Relaxed structures: Im-3 IrAs3(110) on Fm-3m NaH(100)

2 cells of IrAs3(110) on 9 of NaH(100), with [1-1-1] along [01-3]; the film is strained by +2.9% and −2.9% in the plane and +0.4% along its normal. The learned potential PET-MAD placed the film on the substrate, for up to three pairs of terminations. DFT then relaxed up to 6 Å on each side of the interface, with the rest of the substrate held and the rest of the film rigid, and the same atoms of each slab alone.

The interface (96 As, 72 H, 32 Ir and 72 Na atoms), relaxed in r2SCAN+rVV10:
272
Lattice="3.3651 6.7302 0 -13.4605 3.3651 0 0 0 56" pbc="T T F"
H -0.002 0.004 6.888
Na -5.045 1.683 6.909
Na -1.68 1.683 6.909
H -10.097 3.369 6.888
H -6.732 3.369 6.888
H -3.367 3.369 6.888
H -0.002 3.369 6.888
Na -11.775 5.048 6.909
Na -8.41 5.048 6.909
Na -5.045 5.048 6.909
Na -1.68 5.048 6.909
Na 1.685 5.048 6.909
H -10.097 6.734 6.888
H -6.732 6.734 6.888
H -3.367 6.734 6.888
H -0.002 6.734 6.888
Na -8.41 8.413 6.909
Na -5.045 8.413 6.909
H -5.045 1.69 9.283
H -1.68 1.69 9.283
Na -13.45 3.372 9.277
Na -10.085 3.372 9.277
Na -6.72 3.372 9.277
Na -3.355 3.372 9.277
Na 0.01 3.372 9.277
H -11.775 5.055 9.283
H -8.41 5.055 9.283
H -5.045 5.055 9.283
H -1.68 5.055 9.283
H 1.685 5.055 9.283
Na -10.085 6.737 9.277
Na -6.72 6.737 9.277
Na -3.355 6.737 9.277
Na 0.01 6.737 9.277
H -8.41 8.42 9.283
H -5.045 8.42 9.283
H 0 0 11.652
Na -5.048 1.683 11.652
Na -1.683 1.683 11.652
H -10.095 3.365 11.652
H -6.73 3.365 11.652
H -3.365 3.365 11.652
H 0 3.365 11.652
Na -11.778 5.048 11.652
Na -8.413 5.048 11.652
Na -5.048 5.048 11.652
Na -1.683 5.048 11.652
Na 1.683 5.048 11.652
H -10.095 6.73 11.652
H -6.73 6.73 11.652
H -3.365 6.73 11.652
H 0 6.73 11.652
Na -8.413 8.413 11.652
Na -5.048 8.413 11.652
Na 0 0 14.031
H -5.048 1.683 14.031
H -1.683 1.683 14.031
Na -10.095 3.365 14.031
Na -6.73 3.365 14.031
Na -3.365 3.365 14.031
Na 0 3.365 14.031
H -11.778 5.048 14.031
H -8.413 5.048 14.031
H -5.048 5.048 14.031
H -1.683 5.048 14.031
H 1.683 5.048 14.031
Na -10.095 6.73 14.031
Na -6.73 6.73 14.031
Na -3.365 6.73 14.031
Na 0 6.73 14.031
H -8.413 8.413 14.031
H -5.048 8.413 14.031
H 0 0 16.411
Na -5.048 1.683 16.411
Na -1.683 1.683 16.411
H -10.095 3.365 16.411
H -6.73 3.365 16.411
H -3.365 3.365 16.411
H 0 3.365 16.411
Na -11.778 5.048 16.411
Na -8.413 5.048 16.411
Na -5.048 5.048 16.411
Na -1.683 5.048 16.411
Na 1.683 5.048 16.411
H -10.095 6.73 16.411
H -6.73 6.73 16.411
H -3.365 6.73 16.411
H 0 6.73 16.411
Na -8.413 8.413 16.411
Na -5.048 8.413 16.411
Na 0 0 18.79
H -5.048 1.683 18.79
H -1.683 1.683 18.79
Na -10.095 3.365 18.79
Na -6.73 3.365 18.79
Na -3.365 3.365 18.79
Na 0 3.365 18.79
H -11.778 5.048 18.79
H -8.413 5.048 18.79
H -5.048 5.048 18.79
H -1.683 5.048 18.79
H 1.683 5.048 18.79
Na -10.095 6.73 18.79
Na -6.73 6.73 18.79
Na -3.365 6.73 18.79
Na 0 6.73 18.79
H -8.413 8.413 18.79
H -5.048 8.413 18.79
H -6.701 3.458 21.037
H -10.098 10.065 21.027
Na -1.666 1.626 21.061
Na -1.717 5.059 21.062
Na 1.743 5.073 21.121
H -3.311 6.702 21.081
H 0.022 6.765 21.142
Na -5.142 1.716 21.162
H -3.358 3.273 21.173
H -0.034 3.351 21.177
Na -11.857 4.967 21.211
Na -5.092 5.116 21.206
Na -8.417 8.415 21.238
Na -8.329 5.089 21.301
H -10.108 6.698 21.253
H -6.718 6.837 21.256
Na -4.927 8.492 21.251
H -10.09 3.405 21.516
H -1.667 5.019 23.261
Na -3.418 3.597 23.406
H 1.8 5.236 23.442
Na 0.036 6.383 23.371
H -4.353 8.398 23.368
H -12.167 4.995 23.474
H -5.09 5.045 23.531
Na -0.144 3.355 23.568
Na -10.627 6.78 23.575
H -8.339 6.883 23.824
Na -6.076 7.01 23.843
H -4.529 1.626 24.037
Na -10.296 3.752 24.018
Na -3.165 6.587 23.962
H -2.248 1.58 24.451
Na -6.605 3.343 24.6
Na -0.266 0.093 24.715
H -8.466 4.854 24.824
Ir -8.497 6.394 25.423
Ir -3.615 1.459 25.468
As -8.065 8.771 26.139
As -3.024 3.667 26.236
As -0.484 3.715 26.389
As -5.597 8.814 26.386
As -10.56 6.002 26.54
As -2.35 7.638 26.613
As -2.619 0.692 27.506
As -5.32 6.368 27.524
As -0.251 1.387 27.611
As -7.706 5.688 27.561
As -5.925 2.687 28.327
As -10.926 7.738 28.298
Ir -8.252 3.423 28.41
As -10.531 4.251 28.413
Ir -4.042 4.357 28.373
Ir 0.196 5.121 28.368
As -2.101 5.924 28.429
Ir -9.094 9.433 28.351
As -7.967 7.536 29.343
As -2.9 2.489 29.358
As -0.467 3.037 29.434
As -5.533 8.032 29.397
As -10.752 5.972 30.192
As -2.341 7.642 30.207
As -13.396 3.361 30.524
As -7.526 4.498 30.527
As -4.997 5.046 30.531
As 0.897 6.184 30.511
Ir -3.621 1.398 31.424
Ir 0.585 2.241 31.424
Ir -8.669 6.446 31.424
Ir -4.462 7.289 31.424
As -7.301 2.805 32.306
As -4.755 3.348 32.311
As 1.112 4.488 32.306
As -9.803 8.396 32.311
As -1.533 1.866 32.633
As -6.581 6.914 32.633
As -11.861 4.865 33.527
As -9.441 5.393 33.503
As -3.448 6.547 33.527
As -1.028 7.076 33.503
Ir -8.244 3.503 34.442
As -1.725 3.572 34.401
Ir -4.038 4.34 34.44
Ir 0.168 5.186 34.442
As -6.772 8.62 34.401
Ir -9.086 9.388 34.44
As -6.35 5.116 34.483
As 2.063 6.799 34.483
As -4.628 2.135 35.351
As 1.362 3.287 35.375
As -9.675 7.183 35.351
As -3.686 8.335 35.375
As -1.501 1.777 36.251
As -6.549 6.824 36.251
As -11.738 3.651 36.57
As -9.196 4.2 36.577
As -3.325 5.334 36.57
As -0.783 5.883 36.577
Ir -3.621 1.4 37.455
Ir 0.585 2.24 37.455
Ir -8.669 6.448 37.455
Ir -4.462 7.287 37.455
As -8.961 2.507 38.342
As -3.095 3.647 38.337
As -0.549 4.189 38.342
As -8.142 8.694 38.337
As -10.787 6.073 38.664
As -2.374 7.755 38.664
As -0.187 1.187 39.534
As -5.234 6.234 39.534
As -2.607 0.658 39.558
As -7.655 5.706 39.558
As -5.931 2.731 40.432
As -10.979 7.778 40.432
Ir -8.244 3.499 40.471
As -10.556 4.275 40.514
Ir -4.038 4.345 40.473
Ir 0.169 5.181 40.471
As -2.143 5.957 40.514
Ir -9.086 9.392 40.473
As -2.845 2.446 41.406
As -0.421 2.976 41.382
As -7.892 7.494 41.406
As -5.469 8.024 41.382
As -10.756 5.983 42.282
As -2.343 7.666 42.282
As -13.402 3.359 42.608
As -7.532 4.492 42.601
As -4.989 5.042 42.608
As 0.881 6.175 42.601
Ir -3.621 1.398 43.486
Ir 0.585 2.241 43.486
Ir -8.669 6.446 43.486
Ir -4.462 7.289 43.486
As -7.285 2.813 44.371
As -4.754 3.347 44.391
As 1.128 4.495 44.371
As -9.801 8.395 44.391
As -1.533 1.862 44.715
As -6.58 6.91 44.715
As -9.462 5.348 45.487
As -1.049 7.031 45.487
As -11.882 4.822 45.567
As -3.469 6.504 45.567
As -1.699 3.622 46.436
As -6.746 8.669 46.436
Ir -8.254 3.559 46.507
Ir -4.026 4.328 46.538
Ir 0.159 5.242 46.507
Ir -9.074 9.376 46.538
As -6.35 5.169 46.616
As 2.063 6.852 46.616
As 1.402 3.33 47.311
As -3.646 8.378 47.311
As -4.57 1.926 47.353
As -9.617 6.973 47.353
As -1.507 1.966 48.338
As -6.555 7.014 48.338
As -9.301 4.528 48.61
As -0.888 6.211 48.61
As -11.614 3.65 48.664
As -3.202 5.333 48.664
Ir 0.66 2.216 49.188
Ir -4.387 7.263 49.188

The strained slab of Im-3 IrAs3(110) alone (96 As and 32 Ir atoms), relaxed in r2SCAN+rVV10:
128
Lattice="3.3651 6.7302 0 -13.4605 3.3651 0 0 0 38.4" pbc="T T F"
Ir -3.535 1.477 7.43
Ir -8.583 6.525 7.43
As -3.028 3.703 7.907
As -8.076 8.751 7.907
As -0.433 3.754 8.077
As -5.48 8.801 8.077
As -10.684 5.984 8.28
As -2.272 7.667 8.28
As -2.564 0.669 9.334
As -0.205 1.394 9.294
As -7.612 5.716 9.334
As -5.253 6.442 9.294
As -5.89 2.696 10.034
As -10.938 7.744 10.034
Ir -8.214 3.436 10.117
Ir -4.017 4.402 10.089
Ir 0.199 5.119 10.117
Ir -9.065 9.45 10.089
As -10.503 4.27 10.154
As -2.09 5.953 10.154
As -2.889 2.523 11.101
As -0.451 3.026 11.145
As -7.936 7.571 11.101
As -5.499 8.073 11.145
As -10.729 5.986 11.936
As -2.317 7.668 11.936
As -13.383 3.383 12.269
As -7.501 4.518 12.265
As -4.97 5.065 12.269
As 0.912 6.201 12.265
Ir -3.599 1.423 13.167
Ir 0.608 2.266 13.168
Ir -8.646 6.47 13.167
Ir -4.44 7.313 13.168
As -7.278 2.83 14.049
As 1.134 4.512 14.049
As -4.732 3.372 14.054
As -9.78 8.42 14.054
As -1.51 1.891 14.376
As -6.558 6.938 14.376
As -9.418 5.418 15.246
As -1.006 7.1 15.246
As -11.839 4.889 15.27
As -3.426 6.572 15.27
As -1.702 3.596 16.145
As -6.75 8.644 16.145
Ir -8.222 3.528 16.186
Ir -4.015 4.364 16.183
As -6.327 5.14 16.226
Ir 0.191 5.21 16.186
As 2.086 6.823 16.226
Ir -9.063 9.412 16.183
As -4.605 2.159 17.095
As 1.384 3.312 17.118
As -9.653 7.207 17.095
As -3.663 8.359 17.118
As -1.479 1.801 17.994
As -6.527 6.849 17.994
As -11.716 3.675 18.313
As -9.173 4.224 18.32
As -3.303 5.358 18.313
As -0.76 5.907 18.32
Ir -3.599 1.424 19.198
Ir 0.608 2.264 19.198
Ir -8.646 6.472 19.198
Ir -4.44 7.312 19.198
As -8.939 2.531 20.085
As -3.072 3.671 20.08
As -0.526 4.213 20.085
As -8.12 8.719 20.08
As -10.764 6.097 20.407
As -2.352 7.78 20.407
As -2.585 0.683 21.301
As -0.164 1.211 21.277
As -7.632 5.73 21.301
As -5.212 6.259 21.277
As -5.909 2.755 22.175
Ir -8.222 3.523 22.214
Ir -4.016 4.369 22.216
Ir 0.191 5.205 22.214
As -10.956 7.802 22.175
Ir -9.063 9.417 22.216
As -10.534 4.299 22.257
As -2.121 5.982 22.257
As -2.822 2.47 23.149
As -0.399 3.001 23.125
As -7.87 7.518 23.149
As -5.446 8.048 23.125
As -10.733 6.008 24.025
As -2.32 7.69 24.025
As -7.509 4.517 24.344
As 0.904 6.199 24.344
As -13.38 3.383 24.351
As -4.967 5.066 24.351
Ir -3.599 1.423 25.229
Ir 0.608 2.266 25.229
Ir -8.646 6.47 25.229
Ir -4.44 7.313 25.229
As -7.262 2.837 26.114
As -4.731 3.371 26.134
As 1.15 4.52 26.114
As -9.779 8.419 26.134
As -1.51 1.886 26.458
As -6.558 6.934 26.458
As -9.439 5.373 27.231
As -1.027 7.055 27.231
As -11.859 4.846 27.31
As -3.446 6.529 27.31
As -1.676 3.646 28.179
As -6.724 8.694 28.179
Ir -8.231 3.584 28.251
Ir -4.004 4.353 28.281
Ir 0.181 5.266 28.251
Ir -9.051 9.4 28.281
As -6.327 5.194 28.359
As 2.086 6.876 28.359
As -4.547 1.95 29.097
As 1.424 3.355 29.055
As -9.595 6.998 29.097
As -3.623 8.402 29.055
As -1.484 1.99 30.081
As -6.532 7.038 30.081
As -11.592 3.675 30.407
As -9.278 4.553 30.354
As -3.179 5.357 30.407
As -0.866 6.235 30.354
Ir 0.683 2.24 30.931
Ir -4.365 7.288 30.931

The interface (96 As, 72 H, 32 Ir and 72 Na atoms), relaxed in r2SCAN+rVV10:
272
Lattice="3.3651 6.7302 0 -13.4605 3.3651 0 0 0 56" pbc="T T F"
H -0.002 0.004 6.793
Na -5.045 1.683 6.814
Na -1.68 1.683 6.814
H -10.097 3.369 6.793
H -6.732 3.369 6.793
H -3.367 3.369 6.793
H -0.002 3.369 6.793
Na -11.775 5.048 6.814
Na -8.41 5.048 6.814
Na -5.045 5.048 6.814
Na -1.68 5.048 6.814
Na 1.685 5.048 6.814
H -10.097 6.734 6.793
H -6.732 6.734 6.793
H -3.367 6.734 6.793
H -0.002 6.734 6.793
Na -8.41 8.413 6.814
Na -5.045 8.413 6.814
H -5.045 1.69 9.189
H -1.68 1.69 9.189
Na -13.45 3.372 9.183
Na -10.085 3.372 9.183
Na -6.72 3.372 9.183
Na -3.355 3.372 9.183
Na 0.01 3.372 9.183
H -11.775 5.055 9.189
H -8.41 5.055 9.189
H -5.045 5.055 9.189
H -1.68 5.055 9.189
H 1.685 5.055 9.189
Na -10.085 6.737 9.183
Na -6.72 6.737 9.183
Na -3.355 6.737 9.183
Na 0.01 6.737 9.183
H -8.41 8.42 9.189
H -5.045 8.42 9.189
H 0 0 11.557
Na -5.048 1.683 11.557
Na -1.683 1.683 11.557
H -10.095 3.365 11.557
H -6.73 3.365 11.557
H -3.365 3.365 11.557
H 0 3.365 11.557
Na -11.778 5.048 11.557
Na -8.413 5.048 11.557
Na -5.048 5.048 11.557
Na -1.683 5.048 11.557
Na 1.683 5.048 11.557
H -10.095 6.73 11.557
H -6.73 6.73 11.557
H -3.365 6.73 11.557
H 0 6.73 11.557
Na -8.413 8.413 11.557
Na -5.048 8.413 11.557
Na 0 0 13.937
H -5.048 1.683 13.937
H -1.683 1.683 13.937
Na -10.095 3.365 13.937
Na -6.73 3.365 13.937
Na -3.365 3.365 13.937
Na 0 3.365 13.937
H -11.778 5.048 13.937
H -8.413 5.048 13.937
H -5.048 5.048 13.937
H -1.683 5.048 13.937
H 1.683 5.048 13.937
Na -10.095 6.73 13.937
Na -6.73 6.73 13.937
Na -3.365 6.73 13.937
Na 0 6.73 13.937
H -8.413 8.413 13.937
H -5.048 8.413 13.937
H 0 0 16.316
Na -5.048 1.683 16.316
Na -1.683 1.683 16.316
H -10.095 3.365 16.316
H -6.73 3.365 16.316
H -3.365 3.365 16.316
H 0 3.365 16.316
Na -11.778 5.048 16.316
Na -8.413 5.048 16.316
Na -5.048 5.048 16.316
Na -1.683 5.048 16.316
Na 1.683 5.048 16.316
H -10.095 6.73 16.316
H -6.73 6.73 16.316
H -3.365 6.73 16.316
H 0 6.73 16.316
Na -8.413 8.413 16.316
Na -5.048 8.413 16.316
Na 0 0 18.696
H -5.048 1.683 18.696
H -1.683 1.683 18.696
Na -10.095 3.365 18.696
Na -6.73 3.365 18.696
Na -3.365 3.365 18.696
Na 0 3.365 18.696
H -11.778 5.048 18.696
H -8.413 5.048 18.696
H -5.048 5.048 18.696
H -1.683 5.048 18.696
H 1.683 5.048 18.696
Na -10.095 6.73 18.696
Na -6.73 6.73 18.696
Na -3.365 6.73 18.696
Na 0 6.73 18.696
H -8.413 8.413 18.696
H -5.048 8.413 18.696
H -6.737 3.332 20.883
Na -4.997 8.446 20.945
Na -5.078 1.69 21.026
Na -11.756 5.078 21.028
Na -1.683 5.103 21.009
H -6.717 6.733 20.978
H -3.355 6.688 21.041
H -0.06 6.79 21.001
H -10.1 3.367 21.119
Na -8.361 5.017 21.119
Na -5.215 4.973 21.055
Na -8.405 8.295 21.061
H -0.022 3.431 21.244
Na 1.605 5.157 21.191
H -10.158 6.694 21.203
Na -1.743 1.722 21.295
H -13.384 3.43 21.255
H -3.425 3.432 21.258
Na -3.897 6.66 23.173
H -4.657 8.631 23.164
H -8.354 8.103 23.33
Na -9.948 2.631 23.363
H -5.498 4.914 23.373
H 1.603 5.263 23.496
H -1.775 2.098 23.557
Na -9.746 10.006 23.578
Na -10.269 7.059 23.721
Na -3.606 3.463 23.752
Na -0.277 3.829 23.865
H -2.072 5.601 23.943
H -10.917 4.375 23.977
H -8.932 5.263 24.53
Na -6.948 6.453 24.507
Na -6.921 3.149 24.553
H -1.375 7.697 24.638
Na 0.986 7.075 24.765
Ir -10.243 4.719 25.447
Ir -1.873 6.329 25.442
As 0.91 1.867 25.839
As -4.144 6.865 25.994
As -4.876 3.965 26.588
As -10.007 9.145 26.572
As -7.666 9.486 26.621
As -2.587 4.337 26.663
As -7.652 1.93 27.422
As 0.769 3.546 27.427
As -9.416 5.781 27.497
As -1.101 7.432 27.514
As -1.901 1.194 27.584
As -6.945 6.326 27.576
Ir -5.588 2.653 28.521
Ir -10.66 7.697 28.484
Ir -1.422 3.459 28.552
Ir -6.482 8.578 28.56
As -9.283 4.107 29.353
As -6.753 4.622 29.369
As -0.905 5.735 29.358
As 1.627 6.272 29.391
As -3.522 3.082 29.743
As -8.579 8.153 29.72
As -0.377 2.744 30.637
As -11.424 6.639 30.582
As -5.444 7.801 30.622
As -3.026 8.32 30.589
Ir -0.985 0.539 31.515
As -12.133 3.136 31.477
Ir -10.24 4.75 31.518
As -3.72 4.819 31.477
Ir -6.033 5.587 31.515
Ir -1.827 6.433 31.518
As -3.297 1.315 31.559
As -8.345 6.363 31.559
As -6.623 3.382 32.427
As 1.79 5.065 32.427
As -9.046 2.852 32.45
As -0.633 4.535 32.45
As -3.497 3.024 33.326
As -8.544 8.072 33.326
As -0.273 1.533 33.645
As -5.321 6.581 33.645
As -11.191 5.447 33.652
As -2.778 7.13 33.652
Ir -5.617 2.647 34.531
Ir -1.41 3.487 34.53
Ir -10.664 7.695 34.531
Ir -6.458 8.534 34.53
As -10.957 3.754 35.417
As -5.09 4.894 35.413
As -2.544 5.436 35.417
As -10.138 9.941 35.413
As -7.735 2.272 35.739
As 0.678 3.955 35.739
As -4.603 1.905 36.634
As -2.182 2.434 36.61
As -9.65 6.953 36.634
As -7.23 7.482 36.61
Ir -0.986 0.544 37.549
As -7.926 3.978 37.508
Ir -10.24 4.746 37.546
Ir -6.033 5.592 37.549
As 0.486 5.66 37.508
Ir -1.827 6.428 37.546
As 0.909 2.157 37.589
As -4.139 7.205 37.589
As -4.84 3.693 38.481
As -2.416 4.223 38.458
As -9.888 8.741 38.481
As -7.464 9.271 38.458
As -7.703 2.183 39.357
As 0.71 3.865 39.357
As -1.937 1.241 39.683
As -9.527 5.739 39.676
As -6.985 6.289 39.683
As -1.114 7.422 39.676
Ir -5.616 2.646 40.561
Ir -1.41 3.489 40.562
Ir -10.664 7.693 40.561
Ir -6.458 8.536 40.562
As -9.296 4.053 41.444
As -6.75 4.595 41.448
As -0.883 5.735 41.444
As 1.663 6.278 41.448
As -3.528 3.113 41.77
As -8.576 8.161 41.77
As -11.436 6.64 42.641
As -3.023 8.323 42.641
As -0.396 2.747 42.665
As -5.444 7.795 42.665
As -12.133 3.136 43.539
As -3.72 4.819 43.539
Ir -0.985 0.539 43.577
As -3.297 1.315 43.62
Ir -10.24 4.75 43.58
Ir -6.033 5.587 43.577
As -8.345 6.363 43.62
Ir -1.827 6.433 43.58
As -9.039 2.865 44.479
As -6.615 3.373 44.457
As -0.626 4.548 44.479
As 1.798 5.056 44.457
As -3.48 3.029 45.37
As -8.528 8.077 45.37
As -0.265 1.564 45.7
As -11.21 5.408 45.741
As -5.313 6.612 45.7
As -2.797 7.091 45.741
Ir -5.601 2.624 46.557
Ir -1.397 3.541 46.562
Ir -10.649 7.672 46.557
Ir -6.445 8.588 46.562
As -5.027 4.843 47.419
As -10.074 9.891 47.419
As -7.8 2.718 47.593
As -10.992 3.797 47.597
As 0.613 4.401 47.593
As -2.579 5.479 47.597
As -4.457 1.689 48.584
As -2.181 2.399 48.567
As -9.504 6.737 48.584
As -7.229 7.447 48.567
As -8.232 4.469 49.185
As 0.18 6.151 49.185
Ir -1.099 0.511 49.337
Ir -6.146 5.559 49.337

The strained slab of Im-3 IrAs3(110) alone (96 As and 32 Ir atoms), relaxed in r2SCAN+rVV10:
128
Lattice="3.3651 6.7302 0 -13.4605 3.3651 0 0 0 38.4" pbc="T T F"
As 1.048 2.161 7.332
As -4 7.208 7.332
Ir -10.276 4.683 7.477
Ir -1.863 6.365 7.477
As -2.691 4.382 8.334
As -7.739 9.43 8.334
As -5.126 4.277 8.352
As -10.174 9.324 8.352
As 0.744 3.507 9.212
As -4.304 8.555 9.212
As -1.885 1.206 9.339
As -9.508 5.87 9.309
As -6.933 6.253 9.339
As -1.095 7.552 9.309
Ir -5.678 2.736 10.257
Ir -1.45 3.496 10.261
Ir -10.725 7.783 10.257
Ir -6.498 8.544 10.261
As -9.382 4.098 11.11
As -0.969 5.781 11.11
As -6.859 4.645 11.164
As 1.554 6.328 11.164
As -3.573 3.152 11.468
As -8.62 8.2 11.468
As -6.441 1.641 12.351
As -0.446 2.789 12.388
As -11.489 6.689 12.351
As -5.494 7.837 12.388
As -12.199 3.179 13.235
As -3.786 4.861 13.235
Ir -1.052 0.582 13.274
As -3.363 1.358 13.316
Ir -10.306 4.793 13.276
Ir -6.099 5.63 13.274
As -8.411 6.406 13.316
Ir -1.893 6.476 13.276
As -9.112 2.894 14.208
As -6.689 3.425 14.185
As -0.699 4.577 14.208
As 1.724 5.107 14.185
As -3.563 3.066 15.084
As -8.611 8.114 15.084
As -0.339 1.575 15.403
As -11.257 5.49 15.41
As -5.387 6.623 15.403
As -2.844 7.172 15.41
Ir -5.683 2.69 16.289
Ir -1.476 3.529 16.288
Ir -10.73 7.737 16.289
Ir -6.524 8.577 16.288
As -11.023 3.796 17.175
As -5.156 4.936 17.171
As -2.61 5.479 17.175
As 3.257 6.619 17.171
As -7.801 2.314 17.497
As 0.612 3.997 17.497
As -4.668 1.948 18.392
As -2.248 2.476 18.368
As -9.716 6.996 18.392
As -7.296 7.524 18.368
Ir -1.052 0.587 19.307
As 0.843 2.199 19.347
As -7.992 4.02 19.266
Ir -10.306 4.788 19.304
Ir -6.099 5.634 19.307
As 0.42 5.703 19.266
Ir -1.893 6.471 19.304
As -4.205 7.247 19.347
As -4.906 3.736 20.239
As -2.482 4.266 20.216
As -9.954 8.783 20.239
As -7.53 9.314 20.216
As -7.769 2.225 21.115
As 0.644 3.908 21.115
As -2.003 1.283 21.441
As -9.593 5.782 21.434
As -7.051 6.331 21.441
As -1.18 7.465 21.434
Ir -5.683 2.688 22.319
Ir -1.476 3.531 22.32
Ir -10.73 7.736 22.319
Ir -6.524 8.579 22.32
As -9.362 4.095 23.202
As -6.816 4.637 23.206
As -0.949 5.777 23.202
As 1.597 6.32 23.206
As -3.594 3.156 23.528
As -8.642 8.204 23.528
As -6.455 1.635 24.398
As -0.462 2.789 24.422
As -11.502 6.683 24.398
As -5.51 7.837 24.422
Ir -1.052 0.582 25.335
As -12.199 3.179 25.297
Ir -10.306 4.793 25.338
As -3.786 4.861 25.297
Ir -6.099 5.63 25.335
Ir -1.893 6.476 25.338
As -3.363 1.358 25.378
As -8.411 6.406 25.378
As -9.105 2.907 26.237
As -6.681 3.416 26.216
As -0.692 4.59 26.237
As 1.732 5.098 26.216
As -3.546 3.071 27.128
As -8.594 8.119 27.128
As -0.331 1.606 27.457
As -11.276 5.451 27.5
As -5.379 6.654 27.457
As -2.863 7.133 27.5
Ir -5.668 2.667 28.315
Ir -1.463 3.583 28.32
Ir -10.715 7.715 28.315
Ir -6.511 8.631 28.32
As -5.093 4.886 29.177
As -10.14 9.934 29.177
As -7.866 2.761 29.351
As -11.058 3.839 29.355
As 0.547 4.443 29.351
As -2.645 5.522 29.355
As -4.522 1.731 30.342
As -2.247 2.441 30.326
As -9.57 6.779 30.342
As -7.295 7.489 30.326
As -8.298 4.511 30.943
As 0.114 6.194 30.943
Ir -1.165 0.553 31.095
Ir -6.212 5.601 31.095
